Relaxed crystal structures

Zr3NbO (Pm-3m), relaxed in r2SCAN+rVV10:
{"group": "Pm-3m", "cell": {"a": 4.475}, "sites": [["Zr", "3c", 0, 0.5, 0.5], ["Nb", "1a", 0, 0, 0], ["O", "1b", 0.5, 0.5, 0.5]]}

BiZr2O2 (I4/mmm), relaxed in r2SCAN+rVV10:
{"group": "I4/mmm", "cell": {"a": 3.752, "c": 11.461}, "sites": [["Bi", "2a", 0, 0, 0], ["Zr", "4e", 0, 0, 0.3479], ["O", "4d", 0, 0.5, 0.25]]}

Hf2Zr2O (P4/mmm), relaxed in r2SCAN+rVV10:
{"group": "P4/mmm", "cell": {"a": 4.547, "c": 4.427}, "sites": [["Hf", "1a", 0, 0, 0], ["Hf", "1c", 0.5, 0.5, 0], ["Zr", "2e", 0, 0.5, 0.5], ["O", "1b", 0, 0, 0.5]]}

Hf2Zr2O (P-3m1), relaxed in r2SCAN+rVV10:
{"group": "P-3m1", "cell": {"a": 3.213, "c": 10.386}, "sites": [["O", "1a", 0, 0, 0], ["Hf", "2d", "1/3", "2/3", 0.131], ["Zr", "2d", "1/3", "2/3", 0.6311]]}

Hf4O (P2/m), relaxed in r2SCAN+rVV10:
{"group": "P2/m", "cell": {"a": 5.576, "b": 3.192, "c": 5.077, "beta": 89.87}, "sites": [["O", "1a", 0, 0, 0], ["Hf", "2m", 0.3363, 0, 0.2573], ["Hf", "2n", 0.8359, 0.5, 0.2573]]}

NbO (Pm-3m), relaxed in r2SCAN+rVV10:
{"group": "Pm-3m", "cell": {"a": 4.209}, "sites": [["Nb", "3c", 0, 0.5, 0.5], ["O", "3d", 0.5, 0, 0]]}

Zr2Nb2Pt (I4/mmm), relaxed in r2SCAN+rVV10:
{"group": "I4/mmm", "cell": {"a": 3.371, "c": 16.58}, "sites": [["Zr", "4e", 0, 0, 0.4018], ["Nb", "4e", 0, 0, 0.2051], ["Pt", "2a", 0, 0, 0]]}

ZrNbGa (I4/mmm), relaxed in r2SCAN+rVV10:
{"group": "I4/mmm", "cell": {"a": 3.845, "c": 15.196}, "sites": [["Zr", "4e", 0, 0, 0.1783], ["Nb", "4c", 0, 0.5, 0], ["Ga", "4e", 0, 0, 0.3656]]}

ZrNbGa (P63/mmc), relaxed in r2SCAN+rVV10:
{"group": "P6_3/mmc", "cell": {"a": 4.759, "c": 5.553}, "sites": [["Nb", "2a", 0, 0, 0], ["Ga", "2c", "1/3", "2/3", 0.25], ["Zr", "2d", "1/3", "2/3", 0.75]]}
